Relaxed point defects in Li6Nb2O7 (P-1)

Each is one defect in a periodic cell, named by the atoms that it adds and removes. Nearby atoms may have rearranged, and its site needn't be the most stable one. Unless it was free, the lattice is the bulk crystal's, which may come from another functional.

One interstitial Nb atom (Li36Nb13O42, charge -2, atomic moments summing to 0.9 μB), loosely relaxed in r2SCAN:
91
Lattice="5.9267 -5.0995 5.6164 7.2183 -5.0143 -5.5396 2.3148 10.2467 0.1424" pbc="T T T"
O 9.554 5.169 -5.35
Li 9.878 0.715 -4.298
O 8.19 -2.677 -4.182
O 9.428 2.515 -4.079
Li 7.236 -0.634 -3.757
Li 8.482 4.486 -3.683
O 5.646 -3.792 -3.529
O 6.813 1.308 -3.42
Li 9.705 -2.356 -2.972
Li 5.126 -1.964 -3.026
Li 11.221 2.856 -2.961
Li 6.274 3.064 -2.869
Li 7.321 -2.957 -2.497
Li 8.796 2.268 -2.285
O 6.782 -1.209 -2.009
O 10.712 -6.31 -1.923
O 8.043 3.95 -1.912
Li 4.113 4.448 -1.886
Li 6.351 0.639 -1.67
Li 7.56 5.817 -1.654
Li 10.309 -4.39 -1.591
O 12.014 -1.138 -1.622
O 4.114 -2.16 -1.524
Li 11.421 0.743 -1.537
O 9.337 -2.419 -1.159
O 10.481 2.609 -1.179
O 5.36 3.094 -1.231
Li 8.421 -0.598 -0.912
Li 3.47 -0.429 -0.89
O 6.731 -3.821 -0.844
O 2.75 1.327 -0.813
Li 9.737 4.569 -0.756
O 3.989 6.209 -0.785
Li 12.53 -5.634 -0.75
O 7.881 1.302 -0.745
O 13.052 1.289 -0.658
O 11.863 -3.796 -0.644
Li 13.72 -0.541 -0.504
Nb 9.994 -6.994 -0.282
Nb 5.893 -1.884 -0.305
Nb 2.042 3.261 -0.234
Nb 7.273 3.334 -0.227
Nb 3.269 8.276 -0.204
Nb 11.144 -1.84 -0.092
O 5.198 0.124 -0.054
O 6.666 5.395 0.017
O 9.134 -5.086 0.059
O 14.257 -5.003 0.173
O 10.278 0.031 0.251
Nb 12.305 -8.279 0.404
Nb 8.224 -3.142 0.377
Nb 4.792 4.539 0.408
Nb 5.62 7.249 0.385
Nb 13.427 -3.115 0.535
Nb 9.41 1.936 0.526
Nb 4.242 2.007 0.471
O 7.551 -1.192 0.794
O 11.579 -6.291 0.892
O 2.465 -1.204 0.875
Li 1.758 0.572 0.896
Li 6.898 0.581 0.852
Li 10.872 -4.474 0.999
Li 5.894 -4.438 0.962
O 8.82 3.934 0.985
O 12.745 -1.155 1.102
Li 12.079 0.67 1.112
O 10.106 -2.635 1.476
O 5.067 -2.518 1.486
O 11.279 2.487 1.452
O 6.033 2.941 1.515
O 3.182 3.915 1.458
Li 8.97 -0.626 1.721
Li 8.028 -5.742 1.78
Li 4.01 -0.67 1.861
O 4.859 6.11 2.046
O 7.566 -3.834 2.073
O 8.581 1.26 2.138
O 3.669 1.199 2.186
Li 6.784 -2.07 2.566
Li 8.088 3.011 2.736
Li 5.809 4.581 2.652
Li 9.126 -2.974 3.07
Li 4.376 -2.918 3.159
Li 5.208 2.152 3.165
Li 10.826 2.406 3.293
O 8.361 -1.232 3.478
O 9.686 3.909 3.67
Li 7.056 -4.4 3.894
Li 8.103 0.74 3.976
O 6.05 -2.52 4.341
O 7.27 2.606 4.466

One interstitial O atom (Li36Nb12O43, charge +2), loosely relaxed in r2SCAN:
91
Lattice="5.9267 -5.0995 5.6164 7.2183 -5.0143 -5.5396 2.3148 10.2467 0.1424" pbc="T T T"
O 8.265 -2.526 -4.244
O 9.383 2.69 -4.164
Li 8.433 4.474 -3.713
O 5.661 -3.786 -3.547
Li 7.682 -0.444 -3.493
O 6.805 1.359 -3.483
Li 5.954 3.01 -3.056
Li 5.13 -1.959 -2.977
Li 9.969 -1.659 -2.931
Li 11.025 3.013 -2.93
O 9.355 0.093 -2.668
Li 7.648 -2.842 -2.415
Li 8.717 1.831 -2.413
O 10.756 -6.264 -1.921
O 6.701 -1.177 -1.922
O 7.879 4.009 -1.917
O 11.917 -1.164 -1.846
Li 11.025 0.626 -1.843
Li 6.394 0.779 -1.66
Li 10.28 -4.28 -1.62
Li 7.516 5.987 -1.633
O 4.186 -2.447 -1.288
O 9.331 -2.499 -1.169
O 5.398 2.683 -1.218
Li 8.616 -0.524 -1.124
O 10.452 2.724 -1.088
Li 3.345 -0.568 -0.919
Li 12.427 -5.585 -0.814
Li 13.644 -0.445 -0.783
Li 4.403 4.551 -0.848
O 3.92 6.431 -0.764
O 6.747 -3.832 -0.745
O 11.908 -3.763 -0.693
O 2.843 1.444 -0.669
Li 9.709 4.554 -0.699
O 13.046 1.366 -0.62
O 7.898 1.522 -0.531
Nb 7.059 3.43 -0.361
Nb 10.034 -6.923 -0.304
Nb 6.057 -1.882 -0.265
Nb 1.872 3.401 -0.331
Nb 3.177 8.379 -0.266
Nb 11.173 -1.848 -0.235
O 5.219 0.072 0.097
O 6.274 5.136 0.111
O 9.138 -5.087 0.162
O 10.322 0.058 0.221
Nb 12.294 -8.23 0.443
Nb 8.322 -3.172 0.473
Nb 13.467 -3.059 0.516
Nb 9.629 1.809 0.533
Nb 5.434 7.09 0.472
Nb 4.436 1.778 0.567
O 3.598 3.685 0.738
O 2.432 -1.209 0.811
O 11.596 -6.272 0.903
Li 1.787 0.655 0.906
O 8.653 3.763 0.874
Li 5.836 -4.473 0.984
O 7.573 -1.226 0.97
O 12.733 -1.143 0.977
Li 10.993 -4.462 1.064
Li 7.096 0.656 1.056
Li 12.213 0.679 1.093
Li 2.882 5.723 1.329
O 4.992 -2.596 1.353
O 6.099 2.521 1.426
O 10.172 -2.567 1.45
O 11.265 2.482 1.486
Li 7.988 -5.765 1.77
Li 3.975 -0.78 1.842
Li 9.14 -0.702 1.888
Li 5.1 4.424 1.868
O 7.504 -3.863 2.084
O 3.613 1.199 2.122
O 8.716 1.274 2.132
O 4.788 6.381 2.128
Li 6.642 -2.193 2.505
Li 7.923 2.964 2.56
Li 4.036 -3.085 3.038
Li 9.503 -2.855 3.263
Li 5.545 2.197 3.264
Li 10.765 2.291 3.313
O 8.714 -1.164 3.691
O 9.917 3.968 3.737
Li 7.12 -4.374 3.91
Li 8.284 0.809 3.934
O 6.163 -2.378 4.337
O 7.252 2.674 4.373
O 5.971 -5.053 5.518
O 7.101 0.05 5.598

One interstitial O atom (Li36Nb12O43, charge +4), loosely relaxed in r2SCAN:
91
Lattice="5.9267 -5.0995 5.6164 7.2183 -5.0143 -5.5396 2.3148 10.2467 0.1424" pbc="T T T"
O 8.157 -2.444 -4.239
O 9.416 2.627 -4.153
Li 7.155 -0.654 -3.727
O 5.652 -3.78 -3.538
O 6.82 1.304 -3.486
Li 8.88 4.611 -3.433
Li 4.915 -2.061 -3.059
Li 9.877 -2.108 -3.024
Li 6.05 3.061 -3.017
Li 11.134 3.512 -2.906
O 8.195 -5.012 -2.737
Li 7.546 -3.302 -2.433
Li 8.795 2.322 -2.321
O 10.746 -6.238 -1.927
Li 9.821 -4.394 -1.901
O 6.715 -1.14 -1.938
O 7.824 3.978 -1.91
O 11.903 -1.075 -1.838
Li 6.41 0.814 -1.683
Li 11.55 0.884 -1.6
Li 7.452 5.975 -1.597
O 4.18 -2.478 -1.296
Li 7.372 -5.527 -1.195
O 9.294 -2.393 -1.175
O 5.379 2.728 -1.19
O 10.549 2.672 -1.087
Li 12.346 -5.576 -0.885
Li 3.339 -0.573 -0.935
Li 8.473 -0.554 -0.862
Li 4.425 4.552 -0.856
Li 13.644 -0.487 -0.757
O 11.891 -3.737 -0.671
O 2.819 1.501 -0.676
O 3.927 6.419 -0.701
O 6.652 -3.802 -0.65
O 7.974 1.509 -0.589
O 13.127 1.556 -0.503
Nb 9.859 -6.755 -0.362
Nb 1.877 3.43 -0.393
Nb 6.022 -1.868 -0.325
Nb 7.059 3.452 -0.296
Nb 11.176 -1.832 -0.232
Nb 3.199 8.353 -0.248
O 5.181 0.091 0.052
O 9.128 -5.077 0.16
O 10.312 0.089 0.191
O 6.305 5.147 0.16
Nb 8.301 -3.116 0.449
Nb 12.457 -8.365 0.509
Nb 13.461 -3.035 0.519
Nb 4.427 1.787 0.498
Nb 5.46 7.105 0.539
Nb 9.61 1.815 0.61
O 2.526 -1.209 0.727
O 11.505 -6.428 0.793
O 3.511 3.731 0.801
O 7.566 -1.181 0.904
O 8.659 3.736 0.9
Li 5.837 -4.443 1.008
Li 10.992 -4.387 1.038
O 12.745 -1.133 0.966
Li 7.062 0.681 1.059
Li 3.015 5.801 1.075
Li 12.285 0.704 1.178
Li 1.805 0.514 1.262
O 4.999 -2.537 1.371
O 10.164 -2.533 1.432
O 6.107 2.508 1.409
O 11.27 2.525 1.499
Li 7.911 -5.756 1.798
Li 4.033 -0.736 1.815
Li 9.162 -0.709 1.868
Li 5.074 4.421 1.895
O 7.567 -3.811 2.096
O 3.672 1.267 2.125
O 4.76 6.373 2.145
O 8.708 1.261 2.165
Li 6.682 -2.138 2.486
Li 7.841 2.954 2.584
Li 4.287 -2.931 3.143
Li 9.468 -2.864 3.201
Li 5.362 2.143 3.209
Li 10.752 2.288 3.348
O 8.692 -1.131 3.657
O 9.892 3.968 3.752
Li 7.189 -4.355 3.898
Li 8.254 0.851 3.958
O 6.14 -2.383 4.332
O 7.264 2.676 4.4
O 5.971 -5.03 5.518
O 7.107 0.056 5.64

Li in place of one Nb atom (Li37Nb11O42, charge +2), loosely relaxed in r2SCAN:
90
Lattice="5.9267 -5.0995 5.6164 7.2183 -5.0143 -5.5396 2.3148 10.2467 0.1424" pbc="T T T"
O 8.414 0.107 -5.37
O 9.542 5.218 -5.374
O 8.179 -2.58 -4.207
O 9.392 2.547 -4.125
Li 7.241 -0.64 -3.739
Li 8.363 4.474 -3.729
O 5.508 -3.849 -3.59
O 6.827 1.297 -3.425
Li 5.804 2.925 -3.178
Li 4.806 -2.117 -3.113
Li 11.09 3.054 -2.921
Li 10.35 -1.896 -2.719
Li 7.708 -2.783 -2.324
Li 8.682 2.29 -2.316
O 10.73 -6.219 -1.92
O 6.799 -1.1 -1.919
O 11.852 -1.092 -1.944
O 7.988 4.043 -1.843
Li 10.431 -4.195 -1.614
Li 11.505 0.682 -1.642
Li 6.399 0.851 -1.645
Li 7.564 5.982 -1.616
O 4.216 -2.331 -1.286
O 9.265 -2.495 -1.194
O 5.371 2.768 -1.218
O 10.456 2.706 -1.12
Li 13.373 -0.648 -0.876
Li 3.255 -0.53 -0.938
Li 4.379 4.572 -0.905
Li 12.545 -5.621 -0.763
Li 8.586 -0.662 -0.809
O 2.739 1.29 -0.751
O 6.748 -3.591 -0.651
Li 9.632 4.541 -0.731
O 3.907 6.425 -0.734
O 12.012 -3.749 -0.585
O 13.027 1.335 -0.646
O 7.941 1.524 -0.593
Nb 10.034 -6.964 -0.339
Nb 5.917 -1.69 -0.338
Li 11.064 -1.691 -0.324
Nb 7.031 3.491 -0.285
Nb 1.994 3.229 -0.227
Nb 3.143 8.378 -0.242
O 5.204 0.098 0.02
O 6.322 5.244 0.043
O 9.145 -5.074 0.124
O 10.274 0.065 0.208
Nb 12.272 -8.272 0.434
Nb 8.574 -3.266 0.481
Nb 13.465 -3.144 0.52
Nb 9.619 1.785 0.525
Nb 4.289 1.969 0.488
Nb 5.425 7.115 0.516
O 7.56 -1.339 0.807
O 2.406 -1.197 0.835
O 11.547 -6.309 0.944
O 12.752 -1.369 0.923
Li 1.744 0.608 0.939
O 8.657 3.802 0.884
O 3.612 3.92 0.855
Li 5.903 -4.312 0.983
Li 12.181 0.475 1.023
Li 7.006 0.777 1.04
Li 2.97 5.733 1.023
Li 11.089 -4.417 1.088
O 4.987 -2.498 1.333
O 6.177 2.592 1.376
O 10.066 -2.682 1.539
O 11.231 2.537 1.486
Li 7.894 -5.793 1.803
Li 3.958 -0.677 1.834
Li 9.111 -0.717 1.886
Li 5.121 4.447 1.929
O 7.526 -3.862 2.057
O 3.656 1.277 2.109
O 8.707 1.265 2.144
O 4.766 6.424 2.127
Li 6.769 -2.153 2.54
Li 7.828 2.945 2.547
Li 4.315 -2.946 3.109
Li 9.27 -2.968 3.224
Li 10.538 2.207 3.262
Li 5.439 2.308 3.304
O 8.604 -1.212 3.695
O 9.853 3.939 3.757
Li 7.039 -4.36 3.897
Li 8.214 0.758 3.968
O 6.055 -2.456 4.345
O 7.268 2.616 4.404

Li in place of one Nb atom (Li37Nb11O42, charge +4), loosely relaxed in r2SCAN:
90
Lattice="5.9267 -5.0995 5.6164 7.2183 -5.0143 -5.5396 2.3148 10.2467 0.1424" pbc="T T T"
O 8.395 0.069 -5.357
O 9.519 5.2 -5.392
O 8.128 -2.626 -4.204
O 9.374 2.548 -4.121
Li 7.221 -0.653 -3.758
Li 8.319 4.392 -3.682
O 5.553 -3.893 -3.593
O 6.789 1.269 -3.443
Li 4.731 -2.189 -3.203
Li 5.813 2.934 -3.179
Li 11.009 3.045 -2.981
Li 10.386 -1.858 -2.719
Li 7.713 -2.791 -2.299
Li 8.599 2.252 -2.34
O 10.723 -6.176 -1.953
O 6.792 -1.106 -1.942
O 11.906 -1.073 -1.933
O 7.964 4.027 -1.835
Li 6.38 0.844 -1.651
Li 10.427 -4.129 -1.64
Li 11.525 0.683 -1.611
Li 7.539 5.969 -1.61
O 4.199 -2.362 -1.317
O 9.273 -2.476 -1.203
O 5.372 2.759 -1.22
O 10.509 2.804 -1.111
Li 13.403 -0.721 -0.875
Li 3.238 -0.54 -0.943
Li 4.413 4.576 -0.888
Li 12.531 -5.664 -0.791
Li 8.583 -0.61 -0.845
O 6.747 -3.594 -0.664
O 2.73 1.284 -0.741
Li 9.551 4.626 -0.737
O 3.925 6.411 -0.722
O 12 -3.775 -0.596
O 7.963 1.517 -0.597
O 13.047 1.568 -0.536
Nb 9.889 -6.821 -0.421
Nb 5.875 -1.713 -0.398
Li 11.084 -1.655 -0.322
Nb 2.022 3.24 -0.284
Nb 7.022 3.472 -0.272
Nb 3.148 8.311 -0.255
O 5.192 0.073 0.01
O 9.132 -5.058 0.093
O 6.325 5.226 0.083
O 10.304 0.116 0.176
Nb 12.436 -8.421 0.478
Nb 8.552 -3.156 0.491
Nb 13.442 -3.17 0.508
Nb 4.297 1.962 0.477
Nb 9.587 1.788 0.591
Nb 5.432 7.092 0.557
O 11.471 -6.469 0.806
O 7.562 -1.348 0.787
O 2.4 -1.227 0.826
O 12.757 -1.377 0.902
O 8.658 3.783 0.887
O 3.6 3.908 0.868
Li 5.898 -4.316 0.988
Li 12.177 0.512 1.028
Li 1.912 0.606 1.035
Li 6.98 0.735 1.026
Li 11.071 -4.419 1.067
Li 2.947 5.706 1.056
O 4.985 -2.509 1.323
O 6.172 2.557 1.373
O 10.066 -2.667 1.525
O 11.222 2.557 1.483
Li 7.875 -5.788 1.81
Li 3.993 -0.686 1.793
Li 9.13 -0.712 1.89
Li 5.139 4.448 1.926
O 7.545 -3.865 2.038
O 3.596 1.273 2.075
O 8.694 1.235 2.157
O 4.753 6.429 2.161
Li 6.716 -2.182 2.503
Li 7.814 2.944 2.56
Li 4.34 -2.908 3.142
Li 9.313 -2.996 3.228
Li 10.63 2.235 3.304
Li 5.455 2.296 3.296
O 8.636 -1.214 3.688
Li 7.093 -4.367 3.846
O 9.834 3.935 3.766
Li 8.209 0.756 3.978
O 6.058 -2.498 4.35
O 7.272 2.57 4.404

Li in place of one Nb atom (Li37Nb11O42, charge -2), loosely relaxed in r2SCAN:
90
Lattice="5.9267 -5.0995 5.6164 7.2183 -5.0143 -5.5396 2.3148 10.2467 0.1424" pbc="T T T"
O 9.548 5.214 -5.381
O 8.419 0.114 -5.345
O 8.186 -2.584 -4.216
O 9.376 2.537 -4.143
Li 7.203 -0.621 -3.731
Li 8.329 4.478 -3.719
O 5.579 -3.844 -3.554
O 6.841 1.305 -3.427
Li 5.773 2.907 -3.156
Li 4.923 -2.093 -3.012
Li 11.183 3.092 -2.877
Li 10.382 -1.902 -2.727
Li 7.665 -2.809 -2.369
Li 8.585 2.229 -2.391
O 6.649 -1.189 -1.978
O 11.899 -1.099 -1.956
O 10.733 -6.232 -1.924
O 7.918 3.962 -1.879
Li 10.361 -4.205 -1.59
Li 11.453 0.66 -1.582
Li 6.309 0.76 -1.636
Li 7.5 5.883 -1.579
O 4.147 -2.408 -1.275
O 9.223 -2.412 -1.247
O 5.292 2.702 -1.207
O 10.446 2.832 -1.126
Li 13.373 -0.642 -0.863
Li 7.396 -5.601 -0.804
Li 12.507 -5.643 -0.768
O 6.731 -3.803 -0.759
Li 3.41 -0.552 -0.825
O 2.729 1.264 -0.757
Li 4.563 4.555 -0.771
Li 8.67 -0.509 -0.739
O 7.895 1.308 -0.728
O 13.021 1.343 -0.654
O 3.902 6.384 -0.723
O 12.016 -3.764 -0.627
Nb 10.006 -6.922 -0.266
Nb 6.061 -1.851 -0.274
Li 10.99 -1.62 -0.28
Nb 2.022 3.226 -0.225
Nb 7.178 3.3 -0.243
Nb 3.178 8.362 -0.237
O 9.183 -5.026 0.123
O 5.167 0.058 0.078
O 10.287 0.16 0.124
O 6.313 5.189 0.129
Nb 12.254 -8.266 0.432
Nb 8.394 -3.093 0.425
Nb 4.315 1.933 0.442
Nb 13.444 -3.147 0.499
Nb 9.467 1.964 0.471
Nb 5.46 7.071 0.477
O 11.578 -6.276 0.927
O 12.755 -1.361 0.901
O 2.416 -1.207 0.853
O 7.596 -1.148 0.932
Li 12.024 0.529 0.928
Li 1.754 0.605 0.92
O 3.617 3.912 0.89
Li 5.844 -4.432 0.95
Li 10.904 -4.327 0.989
Li 6.95 0.662 0.983
O 8.709 3.961 1.007
Li 2.99 5.735 1.026
O 4.995 -2.574 1.344
O 6.197 2.492 1.397
O 10.085 -2.597 1.512
O 11.318 2.556 1.478
Li 7.971 -5.704 1.788
Li 4.001 -0.661 1.809
Li 9.24 -0.681 1.813
Li 5.169 4.475 1.895
O 7.521 -3.804 2.075
O 3.626 1.29 2.113
O 4.739 6.44 2.143
O 8.775 1.336 2.17
Li 6.828 -2.101 2.603
Li 7.894 2.983 2.594
Li 4.242 -2.952 3.102
Li 9.294 -2.931 3.169
Li 10.54 2.206 3.2
Li 5.437 2.287 3.265
O 8.562 -1.202 3.689
O 9.826 3.93 3.741
Li 7.059 -4.368 3.889
Li 8.269 0.745 3.931
O 6.053 -2.451 4.351
O 7.27 2.6 4.4

Li in place of one O atom (Li37Nb12O41, charge +1), loosely relaxed in r2SCAN:
90
Lattice="5.9267 -5.0995 5.6164 7.2183 -5.0143 -5.5396 2.3148 10.2467 0.1424" pbc="T T T"
O 8.369 0.066 -5.377
O 9.384 2.595 -4.126
Li 7.118 -0.567 -3.726
Li 8.384 4.518 -3.684
O 5.611 -3.795 -3.565
O 6.785 1.353 -3.43
Li 4.679 -2.106 -3.133
Li 8.942 -3.039 -2.93
Li 6.105 3.087 -2.902
Li 11.151 3.073 -2.929
Li 10.57 -1.727 -2.834
Li 6.795 -2.976 -2.447
Li 8.664 2.251 -2.35
O 10.737 -6.238 -1.982
O 6.63 -1.18 -1.948
O 7.797 3.919 -1.882
O 11.981 -1.112 -1.844
Li 10.406 -4.366 -1.618
Li 6.292 0.762 -1.647
Li 11.481 0.811 -1.597
Li 7.345 5.82 -1.539
O 4.109 -2.454 -1.3
O 9.347 -2.317 -1.277
O 5.245 2.695 -1.191
O 10.445 2.764 -1.148
Li 3.379 -0.587 -0.883
O 6.684 -3.816 -0.798
Li 8.541 -0.51 -0.807
O 2.706 1.263 -0.813
Li 12.572 -5.591 -0.742
O 11.926 -3.746 -0.72
Li 13.684 -0.456 -0.743
O 7.878 1.3 -0.704
O 13.044 1.393 -0.704
Li 4.559 4.558 -0.741
Li 9.691 4.61 -0.732
O 3.878 6.357 -0.73
Nb 10.027 -6.921 -0.336
Nb 5.973 -1.834 -0.253
Nb 2.013 3.243 -0.295
Nb 11.197 -1.792 -0.173
Nb 7.161 3.253 -0.187
Nb 3.163 8.32 -0.248
O 9.157 -5.008 -0.02
O 10.338 0.095 0.123
O 5.103 0.032 0.156
O 6.298 5.143 0.161
Nb 12.34 -8.235 0.397
Nb 8.282 -3.139 0.368
Nb 4.264 1.92 0.423
Nb 13.455 -3.113 0.543
Nb 9.463 1.972 0.478
Nb 5.425 7.038 0.487
Li 1.709 0.472 0.68
O 2.41 -1.25 0.81
O 11.535 -6.253 0.896
Li 5.764 -4.481 0.901
O 7.583 -1.173 0.872
O 3.549 3.904 0.935
Li 10.896 -4.424 0.965
O 12.752 -1.13 0.998
Li 6.916 0.64 0.998
Li 12.117 0.716 1.039
O 8.734 3.94 0.973
Li 2.921 5.728 1.011
O 4.99 -2.648 1.326
O 10.145 -2.557 1.375
O 6.122 2.487 1.415
O 11.325 2.585 1.46
Li 8.01 -5.756 1.747
Li 3.936 -0.647 1.771
Li 9.148 -0.622 1.83
Li 5.249 4.494 1.826
O 7.615 -3.8 2.031
O 3.333 1.331 2.052
O 4.684 6.373 2.126
O 8.777 1.318 2.151
Li 6.898 -2.063 2.6
Li 8.13 3.069 2.688
Li 4.344 -2.907 3.108
Li 9.406 -2.91 3.15
Li 10.575 2.186 3.227
Li 5.693 2.263 3.276
O 8.52 -1.23 3.604
O 9.774 3.892 3.69
Li 7.071 -4.398 3.829
Li 8.238 0.739 3.932
O 6.063 -2.422 4.32
O 7.249 2.614 4.399
O 8.206 5.107 5.666

Li in place of one O atom (Li37Nb12O41, charge +3), loosely relaxed in r2SCAN:
90
Lattice="5.9267 -5.0995 5.6164 7.2183 -5.0143 -5.5396 2.3148 10.2467 0.1424" pbc="T T T"
O 8.388 0.098 -5.409
O 9.372 2.629 -4.139
Li 7.12 -0.58 -3.737
O 5.628 -3.799 -3.579
Li 8.338 4.508 -3.637
O 6.768 1.341 -3.413
Li 4.665 -2.116 -3.146
Li 11.116 3.027 -2.977
Li 8.919 -3.033 -2.92
Li 6.091 3.094 -2.892
Li 10.533 -1.704 -2.812
Li 6.805 -2.984 -2.451
Li 8.701 2.266 -2.328
O 10.737 -6.243 -2.007
O 6.625 -1.178 -1.96
O 7.773 3.921 -1.872
O 11.975 -1.113 -1.834
Li 10.415 -4.364 -1.641
Li 6.282 0.773 -1.635
Li 11.458 0.823 -1.581
Li 7.387 5.825 -1.587
O 4.113 -2.49 -1.289
O 9.349 -2.308 -1.279
O 5.248 2.666 -1.181
O 10.445 2.755 -1.156
Li 3.369 -0.634 -0.913
Li 12.588 -5.575 -0.765
O 6.678 -3.81 -0.795
Li 8.565 -0.498 -0.794
Li 13.553 -0.425 -0.785
O 2.713 1.259 -0.808
Li 4.455 4.519 -0.819
O 11.938 -3.736 -0.724
O 7.888 1.296 -0.688
O 13.038 1.422 -0.696
Li 9.683 4.605 -0.749
O 3.917 6.542 -0.612
Nb 10.014 -6.905 -0.364
Nb 5.998 -1.821 -0.293
Nb 2.015 3.237 -0.283
Nb 2.987 8.469 -0.305
Nb 11.183 -1.794 -0.159
Nb 7.164 3.209 -0.192
O 9.152 -5.013 -0.047
O 10.342 0.1 0.148
O 5.086 -0.004 0.183
O 6.293 5.139 0.167
Nb 8.291 -3.131 0.347
Nb 12.339 -8.195 0.404
Nb 4.269 1.905 0.438
Nb 9.477 1.96 0.501
Nb 5.583 6.892 0.531
Nb 13.429 -3.132 0.596
O 2.354 -1.43 0.683
Li 1.814 0.458 0.729
O 11.523 -6.251 0.875
O 7.576 -1.177 0.884
O 3.55 3.897 0.939
Li 5.916 -4.482 0.97
Li 10.871 -4.431 0.957
O 12.757 -1.131 0.984
Li 6.906 0.625 1.026
O 8.738 3.922 0.958
Li 2.931 5.767 1.018
Li 12.115 0.729 1.057
O 4.937 -2.697 1.317
O 10.138 -2.562 1.377
O 6.12 2.497 1.429
O 11.326 2.6 1.455
Li 8.031 -5.762 1.721
Li 3.919 -0.683 1.745
Li 9.157 -0.615 1.836
Li 5.215 4.414 1.869
O 7.584 -3.798 1.997
O 3.266 1.28 2.014
O 4.707 6.341 2.122
O 8.797 1.329 2.183
Li 6.971 -2.028 2.61
Li 8.081 3.063 2.625
Li 4.407 -2.884 3.156
Li 9.468 -2.902 3.177
Li 5.675 2.249 3.292
Li 10.579 2.23 3.257
O 8.596 -1.197 3.65
O 9.733 3.934 3.678
Li 7.117 -4.32 3.78
Li 8.248 0.754 3.968
O 6.086 -2.444 4.308
O 7.27 2.664 4.391
O 8.213 5.12 5.678

Li in place of one O atom (Li37Nb12O41, charge -1), loosely relaxed in r2SCAN:
90
Lattice="5.9267 -5.0995 5.6164 7.2183 -5.0143 -5.5396 2.3148 10.2467 0.1424" pbc="T T T"
O 8.396 0.132 -5.442
O 8.131 -2.702 -4.089
O 9.391 2.61 -4.144
Li 7.216 -0.594 -3.691
Li 8.389 4.546 -3.695
O 5.586 -3.787 -3.547
O 6.85 1.35 -3.435
Li 10.839 -0.512 -3.113
Li 9.582 -2.556 -2.994
Li 4.863 -2.072 -3.03
Li 6.01 3.029 -2.987
Li 11.129 3.007 -2.922
Li 7.146 -3.005 -2.503
Li 8.604 2.209 -2.413
O 10.712 -6.285 -1.954
O 6.623 -1.218 -1.95
O 7.929 3.953 -1.892
O 11.988 -1.081 -1.84
Li 10.36 -4.392 -1.6
Li 6.244 0.772 -1.612
Li 7.429 5.87 -1.572
Li 11.482 0.91 -1.446
O 4.088 -2.436 -1.269
O 9.32 -2.323 -1.159
O 5.35 2.686 -1.24
O 10.471 2.725 -1.144
Li 4.425 4.47 -0.975
O 6.726 -3.821 -0.778
Li 3.426 -0.499 -0.776
Li 8.513 -0.521 -0.78
O 3.88 6.404 -0.776
Li 12.604 -5.58 -0.747
O 11.892 -3.756 -0.675
Li 13.674 -0.458 -0.705
O 2.734 1.318 -0.7
O 7.876 1.298 -0.72
Li 9.716 4.605 -0.718
O 13.049 1.366 -0.632
Nb 10.031 -6.92 -0.284
Nb 7.176 3.269 -0.271
Nb 3.182 8.378 -0.262
Nb 5.981 -1.836 -0.236
Nb 11.167 -1.78 -0.202
Nb 2.079 3.257 -0.13
O 9.171 -5.016 0.054
O 5.15 0.009 0.105
O 10.321 0.115 0.103
O 6.345 5.18 0.113
Nb 12.333 -8.199 0.396
Nb 8.284 -3.133 0.42
Nb 13.453 -3.077 0.506
Nb 9.437 1.991 0.486
Nb 4.223 2.082 0.518
Nb 5.417 7.035 0.482
Li 2.859 5.861 0.792
O 11.599 -6.237 0.916
Li 5.79 -4.472 0.877
O 2.405 -1.264 0.882
O 7.565 -1.157 0.917
Li 1.749 0.573 0.901
Li 10.923 -4.416 0.994
O 12.729 -1.122 1.01
Li 6.853 0.661 0.973
O 8.736 3.948 0.975
Li 12.15 0.736 1.122
O 4.939 -2.695 1.326
O 10.193 -2.532 1.429
O 6.183 2.623 1.438
O 11.308 2.585 1.482
Li 7.997 -5.731 1.777
Li 3.996 -0.64 1.801
Li 5.616 4.471 1.778
Li 9.138 -0.614 1.882
O 7.612 -3.787 2.09
O 8.731 1.324 2.137
O 4.537 6.193 2.058
O 3.685 1.213 2.221
Li 7.914 2.984 2.619
Li 7.087 -2.002 2.727
Li 5.286 2.131 3.135
Li 4.476 -2.845 3.166
Li 10.607 2.255 3.246
Li 9.524 -2.799 3.283
O 8.631 -1.164 3.648
O 9.826 3.969 3.722
Li 7.126 -4.318 3.892
Li 8.24 0.7 3.91
O 6.031 -2.472 4.283
O 7.248 2.69 4.416
O 8.239 5.149 5.746
